Relaxed point defects in Sr3Sc2Zn2As2O5 (I4/mmm)

Each is one defect in a periodic cell, named by the atoms that it adds and removes. Nearby atoms may have rearranged, and its site needn't be the most stable one. Unless it was free, the lattice is the bulk crystal's, which may come from another functional.

Sc in place of one Zn atom (As18O45Sc19Sr27Zn17, charge +1), loosely relaxed in r2SCAN:
126
Lattice="12.3471 0 0 0 12.3471 0 6.1735 6.1735 13.6339" pbc="T T T"
Sr 2.085 6.233 0.007
Sr 10.255 6.233 0.012
Sr 2.089 10.237 0.004
Sr 10.253 10.238 0.009
Sr 6.171 6.14 0.054
Sr 6.17 10.33 0.053
Sc 12.346 4.089 1.944
Sc 4.12 12.325 1.95
Sc 12.349 12.374 1.946
Sc 4.12 4.138 1.951
Sc 8.227 4.137 1.951
Sc 4.1 8.231 1.976
Sc 8.243 8.232 1.977
Sc 12.347 8.233 1.959
Sc 8.227 12.324 1.95
O 4.151 2.058 2.098
O 8.196 2.057 2.091
O 12.348 6.156 2.14
O 6.172 8.233 2.089
O 12.348 10.309 2.147
O 2.062 4.114 2.199
O 6.174 4.15 2.247
O 10.284 4.115 2.205
O 10.304 8.232 2.245
O 6.173 12.307 2.241
O 10.285 12.348 2.201
O 2.063 12.351 2.208
O 4.11 6.189 2.259
O 8.236 6.189 2.26
O 2.043 8.231 2.253
O 4.112 10.274 2.261
O 8.236 10.273 2.265
O 12.346 2.058 2.354
Sr 2.102 2.06 3.655
Sr 6.175 2.056 3.657
Sr 10.241 2.058 3.651
Sr 2.053 6.175 3.7
Sr 6.172 6.184 3.725
Sr 10.294 6.176 3.698
Sr 2.053 10.289 3.702
Sr 6.173 10.28 3.729
Sr 10.294 10.289 3.701
As 4.122 4.112 5.278
As 8.223 4.117 5.271
As 12.35 4.167 5.305
As 4.13 8.231 5.28
As 8.215 8.232 5.281
As 12.347 8.23 5.294
As 4.124 12.345 5.275
As 8.223 12.343 5.278
As 12.344 12.297 5.313
Zn 6.174 4.133 6.804
Zn 10.234 4.164 6.801
Zn 14.462 4.164 6.809
Zn 4.132 6.188 6.8
Zn 8.215 6.188 6.796
Zn 6.171 8.231 6.816
Zn 10.27 8.233 6.79
Zn 14.423 8.231 6.792
Zn 4.13 10.273 6.8
Zn 8.217 10.273 6.803
Zn 6.172 12.328 6.803
Zn 10.231 12.294 6.808
Zn 14.462 12.296 6.809
Zn 4.181 14.401 6.757
Zn 8.164 14.403 6.753
Sc 12.346 14.408 6.798
Zn 12.347 6.234 6.855
Zn 12.349 10.227 6.86
As 6.174 6.169 8.329
As 10.278 6.189 8.329
As 14.415 6.185 8.331
As 6.173 10.292 8.324
As 10.281 10.275 8.334
As 14.417 10.275 8.334
As 6.175 14.403 8.314
As 10.24 14.403 8.305
As 14.456 14.403 8.31
Sr 8.243 8.233 9.904
Sr 12.348 8.231 9.939
Sr 16.45 8.232 9.903
Sr 8.208 12.336 9.906
Sr 12.348 12.337 9.937
Sr 16.484 12.34 9.906
Sr 8.209 16.471 9.902
Sr 12.346 16.473 9.937
Sr 16.485 16.469 9.904
O 6.172 8.231 11.294
O 10.268 12.364 11.321
O 14.426 12.365 11.323
O 10.266 16.445 11.321
O 14.427 16.446 11.317
O 8.238 6.195 11.422
O 12.347 6.165 11.364
O 16.457 6.196 11.43
O 8.238 10.268 11.431
O 12.347 10.296 11.362
O 16.456 10.268 11.427
O 8.216 14.404 11.355
O 16.479 14.405 11.363
O 6.174 16.48 11.446
O 10.313 8.231 11.536
O 14.379 8.231 11.544
O 6.172 12.33 11.452
O 12.347 14.405 11.479
Sc 6.175 6.189 11.643
Sc 6.173 10.273 11.644
Sc 10.294 6.146 11.657
Sc 14.399 6.146 11.659
Sc 10.294 10.317 11.657
Sc 14.4 10.318 11.657
Sc 6.174 14.406 11.65
Sc 10.274 14.405 11.653
Sc 14.419 14.407 11.654
Sr 8.166 8.233 13.538
Sr 16.532 8.229 13.533
O 6.178 6.414 13.613
Sr 12.346 8.249 13.591
O 6.171 10.043 13.613
O 10.378 10.486 13.621
O 14.319 10.494 13.621
O 6.184 14.407 13.621
O 10.099 14.405 13.628
O 14.589 14.408 13.629
O 10.359 18.315 13.621
O 14.332 18.305 13.622

One O vacancy (As36O89Sc36Sr54Zn36, charge +2), relaxed in r2SCAN:
251
Lattice="-2.0578 -10.2892 13.6339 10.2892 2.0578 13.6339 -6.1735 10.2892 13.6339" pbc="T T T"
Sc -0.002 -0.129 1.94
As -0.002 0.014 5.264
Zn 0 -2.076 6.81
Zn 2.058 -0.018 6.814
Zn 0.011 2.06 6.819
Zn -2.057 4.135 6.809
As -2.05 -2.078 8.323
As 2.049 -2.06 8.332
As -2.051 2.066 8.305
As 2.07 2.057 8.313
Sr -0.021 -4.139 9.923
Sr 0.015 0.001 9.895
Sr 4.137 0.011 9.917
Sr 0.013 4.113 9.911
O -2.053 0.011 11.299
O -0.014 -6.183 11.408
O 2.033 -4.118 11.437
O 0.002 -2.076 11.412
O 4.116 -2.058 11.391
O 2.069 0.007 11.413
O 0.013 2.056 11.418
O 4.132 2.053 11.419
O -2.055 4.108 11.402
O 2.07 4.119 11.402
O -4.117 6.19 11.404
O 6.2 0.005 11.451
O -2.053 -4.127 11.621
Sc 2.072 -2.041 11.638
Sc -2.048 2.052 11.635
Sc -2.045 6.156 11.637
Sc -2.055 -6.23 11.729
Sc -2.054 -2.02 11.651
Sc 2.072 2.067 11.653
Sc 6.189 2.072 11.666
Sr 0.104 -3.944 13.501
Sr -4.025 8.054 13.503
O 1.998 -6.219 13.645
O 2.009 -2.093 13.621
O -2.059 -1.818 13.619
Sr -4.108 0.06 13.614
Sr -0.004 0.069 13.623
Sr 4.11 0.051 13.646
O -2.041 1.984 13.621
O 2.074 2.076 13.633
O 6.212 2.128 13.65
Sr -4.134 4.052 13.612
Sr 0.028 4.104 13.646
O -2.118 6.202 13.62
O -2.055 -9.832 13.7
O -2.051 -6.611 13.697
Sr 4.108 4.133 13.668
Sc 2.024 -6.2 15.618
Sc -2.056 -6.043 15.576
Sc 2.05 -2.055 15.6
Sc 6.178 -2.062 15.602
Sc -2.053 -1.989 15.584
Sc -2.052 2.061 15.607
Sc 2.07 2.062 15.612
Sc 6.204 2.088 15.623
Sc -2.073 6.173 15.6
Sc 2.062 6.183 15.609
O -6.177 8.218 15.642
O -2.056 -4.102 15.659
O 1.993 -4.139 15.848
O 4.113 -2.056 15.826
O 2.065 0 15.83
O 6.235 0.025 15.837
O 4.14 2.043 15.83
O -4.115 2.058 15.808
O 0.012 2.071 15.829
O -2.051 4.12 15.834
O 2.069 4.125 15.849
O -0.011 6.194 15.827
O 4.139 6.193 15.818
O -2.138 8.254 15.847
O -4.097 -2.051 15.871
O -0.007 -2.056 15.868
O -2.046 0.026 15.938
O -4.131 6.166 15.874
O -0.088 -6.377 15.954
O 8.319 2.261 15.953
O 6.123 4.118 15.952
O -4.21 10.494 15.956
Sr 4.1 -4.117 17.335
Sr 4.127 0 17.338
Sr 8.224 -0.012 17.347
Sr -0.001 4.125 17.347
Sr -0.018 8.235 17.34
Sr -4.114 -4.105 17.355
Sr 0.006 -4.102 17.354
Sr -4.118 0.009 17.359
Sr 0.013 0.009 17.364
Sr -4.111 4.105 17.361
Sr 4.095 4.121 17.372
Sr -4.117 8.219 17.355
Sr 0.169 -8.233 17.569
Sr 8.064 4.116 17.573
As -2.055 -6.194 18.889
As -2.053 -2.076 18.917
As 2.061 -2.056 18.927
As 6.161 -2.054 18.909
As -2.057 2.059 18.934
As 2.055 2.052 18.928
As -6.169 6.193 18.899
As -2.06 6.176 18.933
As 2.052 6.18 18.939
As 2.085 -6.152 18.955
As 6.15 2.028 18.964
As 6.139 6.2 18.967
As -2.032 10.262 18.962
Zn 0.003 -6.16 20.447
Zn -2.056 -4.108 20.442
Zn 6.171 -4.107 20.43
Zn -4.108 -2.056 20.441
Zn -0.003 -2.055 20.445
Zn 4.115 -2.059 20.449
Zn 8.229 -2.06 20.404
Zn -6.168 -0.008 20.445
Zn -2.056 -0.004 20.446
Zn -0.005 2.054 20.449
Zn -6.171 4.12 20.43
Zn -2.061 4.113 20.448
Zn 2.044 4.11 20.442
Zn -4.122 6.175 20.441
Zn 2.096 -8.232 20.47
Zn 4.138 -6.166 20.458
Zn 2.065 -4.095 20.461
Zn 2.059 -0.003 20.453
Zn 6.163 -0.029 20.467
Zn 4.088 2.046 20.462
Zn 8.231 2.04 20.454
Zn -4.113 2.055 20.452
Zn 6.147 4.115 20.469
Zn -0.004 6.176 20.45
Zn 4.085 6.182 20.484
Zn -2.051 8.212 20.478
Zn 2.059 8.239 20.451
Zn 0.028 10.278 20.462
As 8.232 -4.093 21.93
As 4.139 -8.237 21.965
As -4.108 -4.113 21.961
As -0.003 -4.115 21.958
As 4.125 -4.107 21.967
As -4.108 -0.01 21.96
As -0.002 -0.004 21.962
As 4.111 -0.011 21.98
As -4.123 4.126 21.956
As -0.005 4.115 21.965
As 4.101 4.107 21.97
As 0.009 8.232 21.983
As 4.107 8.257 21.981
Sr 6.186 -6.172 23.505
Sr -6.182 2.056 23.499
Sr 2.045 2.058 23.544
Sr 6.172 2.058 23.522
Sr -2.075 6.161 23.548
Sr 2.043 6.173 23.53
Sr 6.177 6.174 23.524
Sr 2.075 -6.169 23.551
Sr -2.066 -2.054 23.554
Sr 2.068 -2.063 23.553
Sr 6.199 -2.081 23.559
Sr -6.196 -2.034 23.557
Sr -2.073 2.052 23.554
Sr 2.082 10.313 23.569
O 8.234 -6.171 24.867
O 4.112 6.162 24.939
O 4.132 -6.171 25.017
O -2.055 -4.117 25.049
O 0.002 -2.06 25.038
O -6.19 0.008 25.041
O 6.18 -0.017 25.04
O -4.132 2.055 25.024
O -0.009 2.05 25.045
O 4.116 2.064 25.044
O 6.19 -8.218 25.056
O 2.07 -4.107 25.063
O 6.191 -4.123 25.052
O -4.142 -2.059 25.069
O 4.144 -2.059 25.083
O -2.07 -0.013 25.075
O 2.057 -0.002 25.054
O -2.074 4.122 25.057
O 2.047 4.116 25.063
O 6.176 4.115 25.065
O -0.008 6.167 25.055
O 2.058 8.248 25.065
Sc 0.006 -4.116 25.287
Sc 4.13 -4.124 25.296
Sc -4.131 0.005 25.296
Sc -0.005 -0.005 25.286
Sc 4.107 0.016 25.27
Sc -4.13 4.104 25.295
Sc -0.014 4.105 25.283
Sc 4.111 4.12 25.264
Sc -0.016 8.216 25.273
Sc 4.117 8.193 25.285
O 4.116 10.303 25.273
Sr 6.078 -1.885 27.137
Sr 1.961 10.103 27.143
Sr 6.103 -6.168 27.195
Sr -6.099 2.058 27.201
Sr 2.064 6.101 27.236
O 4.172 -4.19 27.279
O 0.007 -4.105 27.266
Sr 2.031 -2.069 27.26
Sr -2.03 -2.038 27.267
O -0.005 -0.026 27.266
O 4.183 -0.03 27.254
O -4.186 0.054 27.278
Sr -2.039 2.034 27.3
Sr 2.033 2.069 27.267
O -0.018 4.103 27.264
O 4.109 4.194 27.253
Sr -2.038 6.118 27.275
O 4.133 7.983 27.253
O 0.036 8.265 27.257
Sc -4.152 0.02 29.249
Sc -0.002 -0.014 29.244
Sc 4.134 -0.002 29.235
Sc -0.012 4.112 29.242
Sc 4.11 4.113 29.24
Sc 4.114 8.16 29.219
Sc 4.149 -4.141 29.251
O -2.083 -0.023 29.44
O -0.001 -2.061 29.5
O 4.199 -2.085 29.475
O 2.071 -0.025 29.456
O -0.016 2.047 29.469
O 4.112 2.053 29.46
O -2.084 4.13 29.452
O 2.046 4.102 29.46
O -0.013 6.173 29.466
O 2.065 8.231 29.492
O 6.266 -4.326 29.583
O -4.068 2.055 29.566
O 4.107 6.147 29.576
Sr 2.076 -2.065 30.973
Sr 2.059 2.048 30.972
Sr -2.042 2.051 30.994
Sr 2.044 6.163 30.991
As 0.001 -0.011 32.542
As 4.125 -0.006 32.551
As 0 4.115 32.554
As 4.117 4.109 32.566
Zn 4.105 -2.032 34.104
Zn 2.055 -0.002 34.057
Zn 0.01 2.048 34.055
Zn 2.055 4.111 34.074
As 2.059 2.038 35.576
Sc 2.059 2.119 39.002

Zn in place of one As atom (As35O90Sc36Sr54Zn37, charge +3), relaxed in r2SCAN:
252
Lattice="-2.0578 -10.2892 13.6339 10.2892 2.0578 13.6339 -6.1735 10.2892 13.6339" pbc="T T T"
O -0.002 0.004 0.02
Sc -0.001 0.001 1.983
Zn 0 -0.006 5.75
Zn -2.107 4.184 6.802
Zn 0.001 -2.275 6.916
Zn 2.281 -0.007 6.932
Zn -0.002 2.268 6.918
As 2.045 -2.057 8.302
As -2.044 -2.041 8.297
As 2.048 2.043 8.3
As -2.048 2.062 8.301
Sr -0.008 -4.134 9.972
Sr 0 0 9.958
Sr 4.136 0.007 9.973
Sr 0.001 4.126 9.959
O 0.002 -6.185 11.438
O 2.063 -4.112 11.398
O -0.001 -2.061 11.412
O 4.11 -2.061 11.399
O -2.056 0.002 11.405
O 2.062 0 11.408
O 6.183 0.001 11.441
O -0.001 2.059 11.408
O -2.063 4.11 11.4
O 2.062 4.108 11.406
O -4.121 6.19 11.437
O -2.057 -4.12 11.462
O 4.122 2.059 11.461
Sc -2.06 -6.19 11.685
Sc -2.057 -2.052 11.697
Sc 2.056 -2.057 11.679
Sc -2.055 2.055 11.687
Sc 2.054 2.055 11.692
Sc 6.191 2.062 11.686
Sc -2.058 6.167 11.666
O 2.058 -6.162 13.637
O 2.055 -2.056 13.649
O 6.157 -2.056 13.642
O -2.058 6.153 13.641
O 2.057 6.154 13.648
Sr -4.075 8.189 13.572
O -2.056 -6.312 13.658
Sr 0.011 -4.107 13.681
O -2.057 -2.02 13.662
Sr -4.131 0.001 13.7
Sr -0.007 0.004 13.698
Sr 4.107 -0.013 13.681
O -2.053 2.056 13.66
O 2.023 2.055 13.657
O 6.314 2.059 13.659
Sr -4.111 4.097 13.671
Sr 0.001 4.118 13.686
Sr 4.1 4.142 13.666
Sc -2.061 -6.206 15.627
Sc 2.06 -6.172 15.611
Sc -2.062 -2.061 15.636
Sc 2.058 -2.061 15.627
Sc 6.17 -2.062 15.616
Sc -2.051 2.052 15.641
Sc 2.064 2.056 15.63
Sc 6.207 2.061 15.629
Sc -2.055 6.166 15.615
Sc 2.056 6.173 15.625
O -2.06 -4.135 15.837
O 4.136 2.056 15.838
O -0.001 -6.17 15.865
O 2.052 -4.117 15.865
O -4.12 -2.056 15.879
O -0.001 -2.061 15.873
O 4.114 -2.055 15.867
O -2.056 -0.005 15.895
O 2.062 -0.002 15.872
O 6.17 0 15.866
O 0.007 2.05 15.89
O -4.113 2.058 15.88
O -2.052 4.11 15.875
O 2.062 4.113 15.872
O 6.17 4.12 15.871
O -4.115 6.169 15.867
O 0 6.166 15.864
O 4.11 6.174 15.869
O -2.061 8.226 15.863
O -2.061 -8.254 16.038
O 8.254 2.06 16.041
O -6.176 8.257 16.041
O -4.143 10.289 16.042
Sr -0.004 8.226 17.34
Sr 0.037 -8.191 17.365
Sr -4.124 -4.111 17.352
Sr 0.001 -4.116 17.352
Sr 4.114 -4.117 17.353
Sr -4.116 0.001 17.381
Sr 0.008 -0.007 17.377
Sr 4.114 -0.004 17.353
Sr 8.19 -0.039 17.367
Sr -4.111 4.113 17.351
Sr 0.008 4.11 17.369
Sr 4.112 4.12 17.351
Sr 8.19 4.159 17.369
Sr -4.077 8.188 17.366
As -2.062 -6.178 18.948
As 2.07 -6.159 18.932
As 2.053 -2.06 18.944
As 6.151 -2.067 18.934
As 6.178 2.067 18.948
As -2.04 6.142 18.943
As -6.176 6.175 18.944
As 2.052 6.174 18.939
As 6.151 6.203 18.936
As -2.07 10.28 18.947
As -2.065 -2.098 18.954
As -2.034 2.037 18.953
As 2.102 2.055 18.956
Zn 2.116 -8.191 20.432
Zn 0.037 -6.117 20.436
Zn 8.184 -2.114 20.434
Zn 6.115 -0.038 20.438
Zn 6.109 4.171 20.437
Zn -4.076 6.105 20.435
Zn -1.997 8.18 20.441
Zn 4.123 -6.154 20.46
Zn -2.058 -4.091 20.518
Zn 2.066 -4.1 20.462
Zn 6.153 -4.123 20.463
Zn 0 -2.061 20.461
Zn 4.096 -2.071 20.462
Zn -4.128 -2.049 20.455
Zn -6.178 0.014 20.461
Zn -2.046 -0.012 20.469
Zn 2.065 -0.008 20.462
Zn 0.026 2.046 20.474
Zn -4.101 2.053 20.456
Zn 4.094 2.058 20.528
Zn -6.174 4.091 20.514
Zn -2.024 4.082 20.475
Zn 2.068 4.121 20.458
Zn 0.023 6.148 20.469
Zn 4.088 6.2 20.458
Zn 2.05 8.23 20.452
Zn 0.022 10.291 20.514
Zn 8.011 2.071 20.559
As 4.1 -8.22 21.982
As -4.128 -4.114 21.985
As 0.007 -4.128 21.988
As 4.111 -4.112 21.986
As 8.221 -4.097 21.983
As -4.109 0.001 21.967
As 0.009 -0.014 21.981
As 4.128 -0.01 21.99
As -4.101 4.116 21.985
As 0.022 4.104 21.985
As 4.125 4.135 21.991
As -0.008 8.222 21.988
As 4.1 8.241 21.975
Sr 6.172 -6.171 23.546
Sr -6.183 -2.05 23.54
Sr -6.177 2.055 23.542
Sr 2.058 10.296 23.544
Sr 2.074 -6.169 23.593
Sr 2.059 -2.057 23.572
Sr 6.167 -2.072 23.596
Sr -2.061 -2.05 23.582
Sr -2.053 2.045 23.576
Sr 2.063 2.054 23.572
Sr 6.16 2.06 23.601
Sr -2.039 6.156 23.576
Sr 2.067 6.177 23.584
Sr 6.15 6.194 23.596
O 6.176 -8.227 25.006
O 8.23 -6.175 25.005
O -6.184 0.003 25.002
O 6.181 -0.005 25.044
O 6.178 4.124 25.045
O 4.111 10.302 25.006
O 4.125 -6.169 25.077
O -2.058 -4.113 25.058
O 2.057 -4.117 25.061
O 6.171 -4.125 25.076
O -4.128 -2.061 25.065
O -0.001 -2.062 25.065
O 4.118 -2.055 25.068
O -2.067 -0.002 25.115
O 2.065 -0.004 25.06
O -4.122 2.059 25.06
O 0.004 2.052 25.058
O 4.118 2.058 25.064
O -2.049 4.109 25.06
O 2.068 4.115 25.062
O 0.006 6.168 25.065
O 4.113 6.187 25.125
O 2.052 8.244 25.066
Sc 0.001 -4.12 25.306
Sc 4.11 -4.108 25.31
Sc -4.137 0 25.311
Sc 0.005 -0.003 25.312
Sc 4.119 0.002 25.314
Sc -4.107 4.119 25.296
Sc 0.01 4.107 25.304
Sc 4.121 4.115 25.322
Sc -0.006 8.225 25.301
Sc 4.109 8.257 25.319
Sr 6.127 -6.125 27.213
Sr -6.13 2.102 27.205
Sr 2.013 10.248 27.208
O 4.111 -4.111 27.285
Sr -2.035 -2.068 27.278
Sr 2.053 -2.042 27.289
Sr 6.143 -2.036 27.307
O -4.274 0.001 27.285
O 0.033 0 27.284
O 4.129 0.004 27.292
Sr -2.031 2.065 27.275
Sr 2.062 2.05 27.292
O 0.007 4.109 27.28
O 4.133 4.082 27.293
Sr 2.047 6.147 27.282
Sr -2.045 6.159 27.292
O 4.109 8.39 27.292
Sc 4.107 -4.107 29.259
Sc -4.154 -0.001 29.252
Sc -0.009 0.002 29.255
Sc 4.106 0.008 29.273
Sc 0.001 4.114 29.257
Sc 4.116 4.12 29.266
Sc 4.113 8.267 29.259
O 6.168 -4.111 29.505
O -0.011 -2.057 29.493
O 4.11 -2.052 29.506
O -2.084 0 29.459
O 2.048 0.006 29.517
O -4.122 2.059 29.499
O -0.009 2.058 29.505
O 4.117 2.064 29.525
O -2.059 4.117 29.49
O 2.058 4.121 29.505
O -0.002 6.173 29.49
O 4.118 6.195 29.463
O 2.054 8.233 29.503
Sr 2.043 -2.053 30.993
Sr -2.062 2.061 30.973
Sr 2.048 2.066 31
Sr 2.053 6.174 30.977
As -0.048 0.002 32.58
As 4.092 0.018 32.58
As -0.009 4.126 32.571
As 4.123 4.158 32.584
Zn 4.092 -2.026 34.1
Zn 2.033 0.013 34.091
Zn -0.008 2.073 34.08
Zn 2.045 4.125 34.082
As 2.048 2.074 35.585
Sc 2.054 2.063 38.929
